Relaxed structures: P-3m1 Sb2Te(0001) on P4/mbm Hf3Ge2(100)

10 cells of Sb2Te(0001) on 6 of Hf3Ge2(100), with [1-100] along [001]; the film is strained by −1.4% and −1.5% in the plane and +2.5% along its normal. The learned potential PET-MAD placed the film on the substrate, for up to three pairs of terminations. DFT then relaxed up to 6 Å on each side of the interface, with the rest of the substrate held and the rest of the film rigid, and the same atoms of each slab alone.

The interface (48 Ge, 72 Hf, 60 Sb and 30 Te atoms), relaxed in r2SCAN+rVV10:
210
Lattice="7.3683 0 0 0 21.2649 0 0 0 44.8" pbc="T T F"
Ge 0 2.688 6.962
Ge 3.684 2.688 6.962
Ge 0 9.777 6.962
Ge 3.684 9.777 6.962
Ge 0 16.865 6.962
Ge 3.684 16.865 6.962
Hf 1.841 4.573 7.399
Hf 5.525 4.573 7.399
Hf 1.841 11.661 7.399
Hf 5.525 11.661 7.399
Hf 1.841 18.75 7.399
Hf 5.525 18.75 7.399
Hf 1.84 1.265 8.364
Hf 5.524 1.265 8.364
Hf 1.84 8.353 8.364
Hf 5.524 8.353 8.364
Hf 1.84 15.441 8.364
Hf 5.524 15.441 8.364
Ge 0 6.18 8.552
Ge 3.684 6.18 8.552
Ge 0 13.268 8.552
Ge 3.684 13.268 8.552
Ge 0 20.356 8.552
Ge 3.684 20.356 8.552
Hf 0.001 3.55 9.617
Hf 3.685 3.55 9.617
Hf 0.001 10.638 9.617
Hf 3.685 10.638 9.617
Hf 0.001 17.726 9.617
Hf 3.685 17.726 9.617
Ge 0 0.92 10.482
Ge 3.684 0.92 10.482
Ge 0 8.008 10.482
Ge 3.684 8.008 10.482
Ge 0 15.096 10.482
Ge 3.684 15.096 10.482
Hf 1.842 5.891 10.739
Hf 5.526 5.891 10.739
Hf 1.842 12.979 10.739
Hf 5.526 12.979 10.739
Hf 1.842 20.067 10.739
Hf 5.526 20.067 10.739
Hf 1.842 2.339 11.909
Hf 5.526 2.339 11.909
Hf 1.842 9.428 11.909
Hf 5.526 9.428 11.909
Hf 1.842 16.516 11.909
Hf 5.526 16.516 11.909
Ge 0 4.47 12.188
Ge 3.684 4.47 12.188
Ge 0 11.558 12.188
Ge 3.684 11.558 12.188
Ge 0 18.646 12.188
Ge 3.684 18.646 12.188
Hf 0 0 13.114
Hf 3.684 0 13.114
Hf 0 7.088 13.114
Hf 3.684 7.088 13.114
Hf 0 14.177 13.114
Hf 3.684 14.177 13.114
Ge 0 2.619 14.039
Ge 3.684 2.619 14.039
Ge 0 9.707 14.039
Ge 3.684 9.707 14.039
Ge 0 16.796 14.039
Ge 3.684 16.796 14.039
Hf 1.842 4.749 14.318
Hf 5.526 4.749 14.318
Hf 1.842 11.837 14.318
Hf 5.526 11.837 14.318
Hf 1.842 18.926 14.318
Hf 5.526 18.926 14.318
Hf 1.841 1.211 15.507
Hf 5.513 1.224 15.523
Hf 1.838 8.301 15.484
Hf 5.514 8.303 15.494
Hf 1.849 15.396 15.48
Hf 5.524 15.415 15.499
Ge 3.689 13.273 15.726
Ge 7.367 13.271 15.722
Ge 3.676 6.172 15.754
Ge 7.358 6.175 15.751
Ge 3.683 20.345 15.759
Ge 0 20.35 15.757
Hf 0.033 3.557 16.644
Hf 0.006 10.657 16.613
Hf 3.668 10.66 16.619
Hf 0.072 17.721 16.63
Hf 3.618 3.551 16.655
Hf 3.621 17.716 16.665
Ge 0.068 15.119 17.643
Ge 0.04 0.943 17.706
Ge 3.612 0.933 17.742
Ge 0.015 8.049 17.67
Ge 3.635 8.045 17.688
Ge 3.639 15.119 17.68
Hf 1.841 12.975 17.849
Hf 5.535 13.015 17.837
Hf 1.813 5.888 17.919
Hf 5.494 5.953 17.883
Hf 1.838 20.015 17.916
Hf 5.505 20.121 17.883
Hf 5.518 9.578 18.846
Hf 5.498 2.402 18.935
Hf 1.825 9.659 18.883
Hf 5.558 16.496 18.934
Hf 1.826 2.528 19.044
Hf 1.834 16.617 19.106
Ge 7.233 4.452 19.225
Ge 3.705 11.601 19.24
Ge 7.347 11.607 19.238
Ge 7.225 18.581 19.192
Ge 3.768 4.459 19.259
Ge 3.844 18.56 19.253
Hf 3.865 14.056 20.299
Hf 7.284 14.133 20.256
Hf 3.651 7.177 20.41
Hf 7.217 7.224 20.379
Hf 7.229 21.242 20.352
Hf 3.823 21.135 20.45
Te 1.727 19.094 21.095
Te 1.716 5.193 21.219
Te 1.74 9.147 21.57
Te 5.317 9.208 21.577
Te 1.817 1.556 21.727
Te 5.426 1.919 21.688
Te 5.382 16.202 21.73
Te 1.934 15.385 21.868
Te 5.501 5.553 21.976
Te 5.747 12.601 22.187
Sb 6.066 19.71 22.695
Sb 3.418 20.294 23.525
Sb 3.067 6.892 23.604
Sb 6.945 14.69 23.693
Sb 7.347 6.487 24.03
Sb 7.058 9.316 23.959
Sb 6.989 0.873 24.095
Sb 3.366 17.404 24.331
Sb 3.465 4.135 24.493
Sb 3.551 12.3 24.691
Te 4.813 10.07 26.007
Te 1.185 3.799 26.142
Te 1.1 12.336 26.119
Te 4.817 14.444 26.072
Te 1.189 16.685 26.122
Te 4.922 1.592 26.233
Te 4.889 5.904 26.279
Te 4.943 18.668 26.326
Te 1.181 20.812 26.317
Te 1.238 8.115 26.4
Sb 2.409 1.674 28.168
Sb 6.093 3.8 28.168
Sb 2.409 5.927 28.168
Sb 6.093 8.053 28.168
Sb 2.409 10.18 28.168
Sb 6.093 12.306 28.168
Sb 2.409 14.433 28.168
Sb 6.093 16.559 28.168
Sb 2.409 18.686 28.168
Sb 6.093 20.812 28.168
Te 7.321 1.674 29.891
Te 3.637 3.801 29.891
Te 7.321 5.927 29.891
Te 3.637 8.054 29.891
Te 7.321 10.18 29.891
Te 3.637 12.307 29.891
Te 7.321 14.433 29.891
Te 3.637 16.56 29.891
Te 7.321 18.686 29.891
Te 3.637 20.813 29.891
Sb 4.864 1.678 32.54
Sb 1.179 3.804 32.54
Sb 4.864 5.931 32.54
Sb 1.179 8.057 32.54
Sb 4.864 10.184 32.54
Sb 1.179 12.31 32.54
Sb 4.864 14.437 32.54
Sb 1.179 16.563 32.54
Sb 4.864 18.69 32.54
Sb 1.179 20.816 32.54
Sb 2.412 1.679 34.081
Sb 6.096 3.806 34.081
Sb 2.412 5.932 34.081
Sb 6.096 8.059 34.081
Sb 2.412 10.185 34.081
Sb 6.096 12.312 34.081
Sb 2.412 14.438 34.081
Sb 6.096 16.565 34.081
Sb 2.412 18.691 34.081
Sb 6.096 20.818 34.081
Sb 7.323 1.678 36.425
Sb 3.639 3.804 36.425
Sb 7.323 5.931 36.425
Sb 3.639 8.057 36.425
Sb 7.323 10.184 36.425
Sb 3.639 12.31 36.425
Sb 7.323 14.437 36.425
Sb 3.639 16.563 36.425
Sb 7.323 18.69 36.425
Sb 3.639 20.816 36.425
Sb 4.865 1.677 37.966
Sb 1.181 3.803 37.966
Sb 4.865 5.93 37.966
Sb 1.181 8.056 37.966
Sb 4.865 10.183 37.966
Sb 1.181 12.309 37.966
Sb 4.865 14.436 37.966
Sb 1.181 16.562 37.966
Sb 4.865 18.689 37.966
Sb 1.181 20.815 37.966

The strained slab of P-3m1 Sb2Te(0001) alone (60 Sb and 30 Te atoms), relaxed in r2SCAN+rVV10:
90
Lattice="7.3683 0 0 0 21.2649 0 0 0 28.8" pbc="T T F"
Te 2.022 1.992 6.658
Te 5.706 4.118 6.658
Te 2.022 6.244 6.658
Te 5.706 8.371 6.658
Te 2.022 10.497 6.658
Te 5.706 12.624 6.658
Te 2.022 14.75 6.658
Te 5.706 16.877 6.658
Te 2.022 19.003 6.658
Te 5.706 21.13 6.658
Sb 6.932 1.991 8.354
Sb 3.248 4.118 8.354
Sb 6.932 6.244 8.354
Sb 3.248 8.37 8.354
Sb 6.932 10.497 8.354
Sb 3.248 12.624 8.354
Sb 6.932 14.75 8.354
Sb 3.248 16.877 8.354
Sb 6.932 19.003 8.354
Sb 3.248 21.13 8.354
Te 4.468 1.991 10.347
Te 0.784 4.118 10.347
Te 4.468 6.244 10.347
Te 0.784 8.371 10.347
Te 4.468 10.497 10.347
Te 0.784 12.624 10.347
Te 4.468 14.75 10.347
Te 0.784 16.877 10.347
Te 4.468 19.003 10.347
Te 0.784 21.13 10.347
Sb 2.008 1.99 12.328
Sb 5.692 4.117 12.328
Sb 2.008 6.244 12.328
Sb 5.692 8.37 12.328
Sb 2.008 10.496 12.328
Sb 5.692 12.623 12.328
Sb 2.008 14.75 12.328
Sb 5.692 16.876 12.328
Sb 2.008 19.003 12.328
Sb 5.692 21.129 12.328
Te 6.921 1.991 14.051
Te 3.236 4.117 14.051
Te 6.921 6.244 14.051
Te 3.236 8.37 14.051
Te 6.921 10.497 14.051
Te 3.236 12.623 14.051
Te 6.921 14.75 14.051
Te 3.236 16.876 14.051
Te 6.921 19.003 14.051
Te 3.236 21.129 14.051
Sb 4.463 1.994 16.7
Sb 0.779 4.121 16.7
Sb 4.463 6.247 16.7
Sb 0.779 8.374 16.7
Sb 4.463 10.5 16.7
Sb 0.779 12.627 16.7
Sb 4.463 14.753 16.7
Sb 0.779 16.88 16.7
Sb 4.463 19.006 16.7
Sb 0.779 21.133 16.7
Sb 2.012 1.996 18.241
Sb 5.696 4.122 18.241
Sb 2.012 6.249 18.241
Sb 5.696 8.375 18.241
Sb 2.012 10.502 18.241
Sb 5.696 12.628 18.241
Sb 2.012 14.755 18.241
Sb 5.696 16.881 18.241
Sb 2.012 19.008 18.241
Sb 5.696 21.134 18.241
Sb 6.922 1.994 20.585
Sb 3.238 4.121 20.585
Sb 6.922 6.247 20.585
Sb 3.238 8.374 20.585
Sb 6.922 10.5 20.585
Sb 3.238 12.627 20.585
Sb 6.922 14.753 20.585
Sb 3.238 16.88 20.585
Sb 6.922 19.006 20.585
Sb 3.238 21.133 20.585
Sb 4.465 1.993 22.126
Sb 0.781 4.12 22.126
Sb 4.465 6.246 22.126
Sb 0.781 8.373 22.126
Sb 4.465 10.499 22.126
Sb 0.781 12.626 22.126
Sb 4.465 14.752 22.126
Sb 0.781 16.879 22.126
Sb 4.465 19.005 22.126
Sb 0.781 21.132 22.126

The interface (48 Ge, 72 Hf, 60 Sb and 30 Te atoms), relaxed in r2SCAN+rVV10:
210
Lattice="7.3683 0 0 0 21.2649 0 0 0 44.8" pbc="T T F"
Ge 0 2.688 7.129
Ge 3.684 2.688 7.129
Ge 0 9.777 7.129
Ge 3.684 9.777 7.129
Ge 0 16.865 7.129
Ge 3.684 16.865 7.129
Hf 1.841 4.573 7.566
Hf 5.525 4.573 7.566
Hf 1.841 11.661 7.566
Hf 5.525 11.661 7.566
Hf 1.841 18.75 7.566
Hf 5.525 18.75 7.566
Hf 1.84 1.265 8.531
Hf 5.524 1.265 8.531
Hf 1.84 8.353 8.531
Hf 5.524 8.353 8.531
Hf 1.84 15.441 8.531
Hf 5.524 15.441 8.531
Ge 0 6.18 8.719
Ge 3.684 6.18 8.719
Ge 0 13.268 8.719
Ge 3.684 13.268 8.719
Ge 0 20.356 8.719
Ge 3.684 20.356 8.719
Hf 0.001 3.55 9.784
Hf 3.685 3.55 9.784
Hf 0.001 10.638 9.784
Hf 3.685 10.638 9.784
Hf 0.001 17.726 9.784
Hf 3.685 17.726 9.784
Ge 0 0.92 10.649
Ge 3.684 0.92 10.649
Ge 0 8.008 10.649
Ge 3.684 8.008 10.649
Ge 0 15.096 10.649
Ge 3.684 15.096 10.649
Hf 1.842 5.891 10.906
Hf 5.526 5.891 10.906
Hf 1.842 12.979 10.906
Hf 5.526 12.979 10.906
Hf 1.842 20.067 10.906
Hf 5.526 20.067 10.906
Hf 1.842 2.339 12.076
Hf 5.526 2.339 12.076
Hf 1.842 9.428 12.076
Hf 5.526 9.428 12.076
Hf 1.842 16.516 12.076
Hf 5.526 16.516 12.076
Ge 0 4.47 12.355
Ge 3.684 4.47 12.355
Ge 0 11.558 12.355
Ge 3.684 11.558 12.355
Ge 0 18.646 12.355
Ge 3.684 18.646 12.355
Hf 0 0 13.281
Hf 3.684 0 13.281
Hf 0 7.088 13.281
Hf 3.684 7.088 13.281
Hf 0 14.177 13.281
Hf 3.684 14.177 13.281
Ge 0 2.619 14.206
Ge 3.684 2.619 14.206
Ge 0 9.707 14.206
Ge 3.684 9.707 14.206
Ge 0 16.796 14.206
Ge 3.684 16.796 14.206
Hf 1.842 4.749 14.485
Hf 5.526 4.749 14.485
Hf 1.842 11.837 14.485
Hf 5.526 11.837 14.485
Hf 1.842 18.926 14.485
Hf 5.526 18.926 14.485
Hf 1.846 8.294 15.645
Hf 5.518 15.38 15.645
Hf 1.837 1.218 15.659
Hf 5.531 1.225 15.658
Hf 5.519 8.299 15.652
Hf 1.845 15.385 15.653
Ge 0.005 6.16 15.918
Ge 3.689 6.163 15.916
Ge 3.675 13.248 15.91
Ge 0.004 13.252 15.91
Ge 3.691 20.351 15.902
Ge 7.361 20.354 15.899
Hf 3.675 3.55 16.824
Hf 0.036 10.623 16.792
Hf 3.632 10.617 16.834
Hf 3.707 17.712 16.804
Hf 7.332 17.727 16.794
Hf 0.007 3.548 16.851
Ge 3.71 0.958 17.82
Ge 0.021 8.01 17.794
Ge 7.338 15.113 17.789
Ge 7.338 0.942 17.875
Ge 3.643 7.993 17.85
Ge 3.69 15.097 17.855
Hf 5.535 5.872 18.042
Hf 5.498 13.011 18.027
Hf 1.832 20.122 17.985
Hf 5.536 20.055 18.019
Hf 1.84 5.884 18.07
Hf 1.841 12.954 18.053
Hf 5.521 9.415 19.123
Hf 1.83 16.537 19.114
Hf 1.849 2.379 19.194
Hf 5.516 2.49 19.185
Hf 1.807 9.51 19.193
Hf 5.518 16.619 19.196
Ge 7.225 11.514 19.335
Ge 3.538 18.642 19.336
Ge 0.105 18.596 19.383
Ge 0.049 4.478 19.53
Ge 3.654 4.467 19.465
Ge 3.798 11.493 19.45
Hf 3.582 0.06 20.44
Hf 7.237 7.15 20.442
Hf 0.011 14.213 20.397
Hf 3.961 6.967 20.497
Hf 0.267 21.098 20.506
Hf 3.736 14.079 20.565
Sb 5.412 19.092 21.133
Sb 1.719 11.928 21.175
Sb 5.916 1.587 21.903
Sb 2.075 8.525 21.912
Sb 2.07 16.175 21.885
Sb 2.261 2.954 22.015
Sb 5.696 9.671 21.992
Sb 5.473 15.854 21.972
Sb 6.08 5.348 22.322
Sb 6.095 12.883 22.599
Sb 2.212 20.105 22.686
Sb 3.342 5.503 23.089
Sb 3.457 13.093 23.501
Sb 7.171 7.756 23.635
Sb 3.634 1.097 23.726
Sb 6.91 19.49 23.696
Sb 3.745 17.937 23.841
Sb 7.361 3.172 23.884
Sb 3.529 10.065 23.912
Sb 0.017 16.558 23.863
Sb 1.136 1.142 26.159
Sb 4.85 3.266 26.176
Sb 1.152 5.375 26.155
Sb 4.83 7.535 26.156
Sb 1.173 9.649 26.185
Sb 4.866 11.752 26.242
Sb 1.158 13.897 26.167
Sb 4.84 16.021 26.175
Sb 1.27 18.171 26.203
Sb 4.834 20.244 26.184
Sb 6.072 1.135 27.743
Sb 2.388 3.261 27.743
Sb 6.072 5.388 27.743
Sb 2.388 7.514 27.743
Sb 6.072 9.641 27.743
Sb 2.388 11.767 27.743
Sb 6.072 13.894 27.743
Sb 2.388 16.02 27.743
Sb 6.072 18.147 27.743
Sb 2.388 20.273 27.743
Te 3.619 1.136 30.395
Te 7.303 3.262 30.395
Te 3.619 5.389 30.395
Te 7.303 7.515 30.395
Te 3.619 9.642 30.395
Te 7.303 11.768 30.395
Te 3.619 13.895 30.395
Te 7.303 16.021 30.395
Te 3.619 18.148 30.395
Te 7.303 20.274 30.395
Sb 1.163 1.136 32.117
Sb 4.847 3.263 32.117
Sb 1.163 5.389 32.117
Sb 4.847 7.516 32.117
Sb 1.163 9.642 32.117
Sb 4.847 11.769 32.117
Sb 1.163 13.895 32.117
Sb 4.847 16.022 32.117
Sb 1.163 18.148 32.117
Sb 4.847 20.275 32.117
Te 6.074 1.136 34.072
Te 2.39 3.263 34.072
Te 6.074 5.389 34.072
Te 2.39 7.516 34.072
Te 6.074 9.642 34.072
Te 2.39 11.769 34.072
Te 6.074 13.895 34.072
Te 2.39 16.022 34.072
Te 6.074 18.148 34.072
Te 2.39 20.275 34.072
Sb 3.622 1.141 36.063
Sb 7.306 3.267 36.063
Sb 3.622 5.394 36.063
Sb 7.306 7.52 36.063
Sb 3.622 9.647 36.063
Sb 7.306 11.773 36.063
Sb 3.622 13.9 36.063
Sb 7.306 16.026 36.063
Sb 3.622 18.153 36.063
Sb 7.306 20.279 36.063
Te 1.161 1.134 37.768
Te 4.845 3.26 37.768
Te 1.161 5.387 37.768
Te 4.845 7.513 37.768
Te 1.161 9.64 37.768
Te 4.845 11.766 37.768
Te 1.161 13.893 37.768
Te 4.845 16.019 37.768
Te 1.161 18.146 37.768
Te 4.845 20.272 37.768

The strained slab of P-3m1 Sb2Te(0001) alone (60 Sb and 30 Te atoms), relaxed in r2SCAN+rVV10:
90
Lattice="7.3683 0 0 0 21.2649 0 0 0 28.8" pbc="T T F"
Sb 6.055 1.108 6.677
Sb 2.375 3.237 6.675
Sb 6.056 5.362 6.678
Sb 2.371 7.488 6.673
Sb 6.058 9.614 6.678
Sb 2.371 11.738 6.673
Sb 6.057 13.867 6.676
Sb 2.372 15.994 6.679
Sb 6.059 18.122 6.675
Sb 2.374 20.247 6.679
Sb 3.601 1.111 8.22
Sb 7.287 3.235 8.219
Sb 3.601 5.366 8.219
Sb 7.289 7.49 8.22
Sb 3.6 9.614 8.219
Sb 7.288 11.743 8.22
Sb 3.601 13.866 8.216
Sb 7.286 15.997 8.222
Sb 3.605 18.122 8.219
Sb 7.288 20.249 8.219
Sb 1.141 1.111 10.561
Sb 4.828 3.238 10.562
Sb 1.141 5.365 10.56
Sb 4.825 7.491 10.561
Sb 1.142 9.618 10.562
Sb 4.826 11.744 10.559
Sb 1.143 13.871 10.559
Sb 4.825 15.997 10.561
Sb 1.144 18.125 10.561
Sb 4.826 20.25 10.56
Sb 6.055 1.109 12.102
Sb 2.37 3.235 12.102
Sb 6.055 5.362 12.102
Sb 2.37 7.488 12.102
Sb 6.055 9.615 12.102
Sb 2.37 11.741 12.102
Sb 6.055 13.868 12.102
Sb 2.37 15.994 12.102
Sb 6.055 18.121 12.102
Sb 2.37 20.247 12.102
Te 3.602 1.11 14.755
Te 7.286 3.236 14.755
Te 3.602 5.363 14.755
Te 7.286 7.489 14.755
Te 3.602 9.616 14.755
Te 7.286 11.742 14.755
Te 3.602 13.869 14.755
Te 7.286 15.995 14.755
Te 3.602 18.122 14.755
Te 7.286 20.248 14.755
Sb 1.146 1.11 16.476
Sb 4.83 3.236 16.476
Sb 1.146 5.363 16.476
Sb 4.83 7.489 16.476
Sb 1.146 9.616 16.476
Sb 4.83 11.742 16.476
Sb 1.146 13.869 16.476
Sb 4.83 15.995 16.476
Sb 1.146 18.122 16.476
Sb 4.83 20.248 16.476
Te 6.057 1.11 18.431
Te 2.373 3.236 18.431
Te 6.057 5.363 18.431
Te 2.373 7.489 18.431
Te 6.057 9.616 18.431
Te 2.373 11.742 18.431
Te 6.057 13.869 18.431
Te 2.373 15.995 18.431
Te 6.057 18.122 18.431
Te 2.373 20.248 18.431
Sb 3.605 1.115 20.422
Sb 7.289 3.241 20.422
Sb 3.605 5.367 20.422
Sb 7.289 7.494 20.422
Sb 3.605 9.62 20.422
Sb 7.289 11.747 20.422
Sb 3.605 13.873 20.422
Sb 7.289 16 20.422
Sb 3.605 18.127 20.422
Sb 7.289 20.253 20.422
Te 1.144 1.108 22.127
Te 4.828 3.234 22.127
Te 1.144 5.361 22.127
Te 4.828 7.487 22.127
Te 1.144 9.614 22.127
Te 4.828 11.74 22.127
Te 1.144 13.867 22.127
Te 4.828 15.993 22.127
Te 1.144 18.12 22.127
Te 4.828 20.246 22.127

The interface (48 Ge, 72 Hf, 60 Sb and 30 Te atoms), relaxed in r2SCAN+rVV10:
210
Lattice="7.3683 0 0 0 21.2649 0 0 0 44.8" pbc="T T F"
Hf 3.682 0.029 7.095
Hf 7.366 0.029 7.095
Hf 3.682 7.117 7.095
Hf 7.366 7.117 7.095
Hf 3.682 14.206 7.095
Hf 7.366 14.206 7.095
Ge 3.682 2.677 7.855
Ge 7.366 2.677 7.855
Ge 3.682 9.765 7.855
Ge 7.366 9.765 7.855
Ge 3.682 16.854 7.855
Ge 7.366 16.854 7.855
Hf 1.84 4.726 8.199
Hf 5.524 4.726 8.199
Hf 1.84 11.814 8.199
Hf 5.524 11.814 8.199
Hf 1.84 18.902 8.199
Hf 5.524 18.902 8.199
Hf 1.84 1.21 9.304
Hf 5.525 1.21 9.304
Hf 1.84 8.298 9.304
Hf 5.525 8.298 9.304
Hf 1.84 15.386 9.304
Hf 5.525 15.386 9.304
Ge 0 6.151 9.616
Ge 3.684 6.151 9.616
Ge 0 13.24 9.616
Ge 3.684 13.24 9.616
Ge 0 20.328 9.616
Ge 3.684 20.328 9.616
Hf 3.683 3.542 10.534
Hf 7.367 3.542 10.534
Hf 3.683 10.631 10.534
Hf 7.367 10.631 10.534
Hf 3.683 17.719 10.534
Hf 7.367 17.719 10.534
Ge 0.001 0.924 11.457
Ge 3.685 0.924 11.457
Ge 0.001 8.013 11.457
Ge 3.685 8.013 11.457
Ge 0.001 15.101 11.457
Ge 3.685 15.101 11.457
Hf 1.841 5.89 11.745
Hf 5.525 5.89 11.745
Hf 1.841 12.978 11.745
Hf 5.525 12.978 11.745
Hf 1.841 20.067 11.745
Hf 5.525 20.067 11.745
Hf 1.842 2.339 12.87
Hf 5.526 2.339 12.87
Hf 1.842 9.428 12.87
Hf 5.526 9.428 12.87
Hf 1.842 16.516 12.87
Hf 5.526 16.516 12.87
Ge 0 4.47 13.15
Ge 3.684 4.47 13.15
Ge 0 11.558 13.15
Ge 3.684 11.558 13.15
Ge 0 18.646 13.15
Ge 3.684 18.646 13.15
Hf 0 0 14.075
Hf 3.684 0 14.075
Hf 0 7.088 14.075
Hf 3.684 7.088 14.075
Hf 0 14.177 14.075
Hf 3.684 14.177 14.075
Ge 0 2.619 15
Ge 3.684 2.619 15
Ge 0 9.707 15
Ge 3.684 9.707 15
Ge 0 16.796 15
Ge 3.684 16.796 15
Hf 1.84 4.762 15.294
Hf 5.525 4.767 15.302
Hf 1.84 11.856 15.289
Hf 5.525 11.854 15.294
Hf 1.841 18.942 15.293
Hf 5.524 18.941 15.283
Hf 5.524 1.204 16.446
Hf 1.84 8.297 16.44
Hf 5.523 8.304 16.449
Hf 1.838 15.389 16.44
Hf 5.522 15.387 16.442
Hf 1.838 1.216 16.455
Ge 0.004 6.18 16.724
Ge 3.674 6.178 16.727
Ge 3.688 13.267 16.715
Ge 7.358 13.27 16.714
Ge 0.001 20.355 16.72
Ge 3.677 20.359 16.717
Hf 3.727 3.538 17.599
Hf 7.323 3.546 17.615
Hf 0.051 10.634 17.577
Hf 3.626 10.634 17.588
Hf 3.701 17.72 17.578
Hf 7.347 17.714 17.578
Ge 3.684 0.926 18.623
Ge 7.352 0.924 18.62
Ge 0.001 8.028 18.627
Ge 3.665 8.031 18.617
Ge 3.67 15.101 18.609
Ge 7.359 15.105 18.6
Hf 5.519 5.892 18.817
Hf 1.836 12.966 18.804
Hf 5.521 20.047 18.834
Hf 1.831 5.914 18.925
Hf 5.51 12.981 18.913
Hf 1.828 20.042 18.884
Hf 1.827 2.454 19.814
Hf 5.515 9.606 19.77
Hf 1.832 16.657 19.814
Hf 5.52 2.424 19.924
Hf 1.828 9.565 19.94
Hf 5.507 16.613 19.865
Ge 0.024 4.443 20.241
Ge 3.64 4.417 20.186
Ge 3.66 11.519 20.213
Ge 7.366 11.548 20.16
Ge 7.312 18.546 20.189
Ge 3.714 18.602 20.181
Sb 1.736 6.873 22.144
Sb 5.393 13.249 22.123
Sb 1.711 19.714 22.114
Sb 5.335 0.497 22.34
Sb 5.409 4.644 22.29
Sb 1.615 15.348 22.44
Sb 5.373 8.987 22.587
Sb 1.689 10.927 22.557
Sb 5.375 17.405 22.644
Sb 1.712 2.598 22.68
Sb 2.995 13.214 23.817
Sb 6.774 6.853 23.851
Sb 2.78 17.573 23.901
Sb 6.657 19.664 23.893
Sb 2.982 0.433 24.039
Sb 2.917 4.84 23.976
Sb 6.523 11.224 23.976
Sb 6.569 2.491 24.077
Sb 2.918 8.813 24.102
Sb 6.568 15.226 24.062
Sb 0.439 0.489 26.262
Sb 4.115 2.574 26.264
Sb 0.464 4.688 26.277
Sb 4.145 6.832 26.291
Sb 0.433 8.945 26.259
Sb 4.124 11.061 26.274
Sb 0.465 13.212 26.287
Sb 4.132 15.349 26.277
Sb 0.44 17.459 26.279
Sb 4.146 19.594 26.273
Sb 5.358 0.45 27.837
Sb 1.673 2.576 27.837
Sb 5.358 4.703 27.837
Sb 1.673 6.83 27.837
Sb 5.358 8.956 27.837
Sb 1.673 11.082 27.837
Sb 5.358 13.209 27.837
Sb 1.673 15.335 27.837
Sb 5.358 17.462 27.837
Sb 1.673 19.588 27.837
Te 2.905 0.451 30.49
Te 6.589 2.578 30.49
Te 2.905 4.704 30.49
Te 6.589 6.831 30.49
Te 2.905 8.957 30.49
Te 6.589 11.084 30.49
Te 2.905 13.21 30.49
Te 6.589 15.337 30.49
Te 2.905 17.463 30.49
Te 6.589 19.59 30.49
Sb 0.449 0.452 32.212
Sb 4.133 2.578 32.212
Sb 0.449 4.704 32.212
Sb 4.133 6.831 32.212
Sb 0.449 8.957 32.212
Sb 4.133 11.084 32.212
Sb 0.449 13.21 32.212
Sb 4.133 15.337 32.212
Sb 0.449 17.463 32.212
Sb 4.133 19.59 32.212
Te 5.36 0.452 34.166
Te 1.676 2.578 34.166
Te 5.36 4.705 34.166
Te 1.676 6.831 34.166
Te 5.36 8.957 34.166
Te 1.676 11.084 34.166
Te 5.36 13.21 34.166
Te 1.676 15.337 34.166
Te 5.36 17.463 34.166
Te 1.676 19.59 34.166
Sb 2.908 0.456 36.158
Sb 6.592 2.583 36.158
Sb 2.908 4.709 36.158
Sb 6.592 6.835 36.158
Sb 2.908 8.962 36.158
Sb 6.592 11.088 36.158
Sb 2.908 13.215 36.158
Sb 6.592 15.341 36.158
Sb 2.908 17.468 36.158
Sb 6.592 19.594 36.158
Te 0.447 0.449 37.863
Te 4.131 2.576 37.863
Te 0.447 4.702 37.863
Te 4.131 6.829 37.863
Te 0.447 8.955 37.863
Te 4.131 11.081 37.863
Te 0.447 13.208 37.863
Te 4.131 15.335 37.863
Te 0.447 17.461 37.863
Te 4.131 19.587 37.863
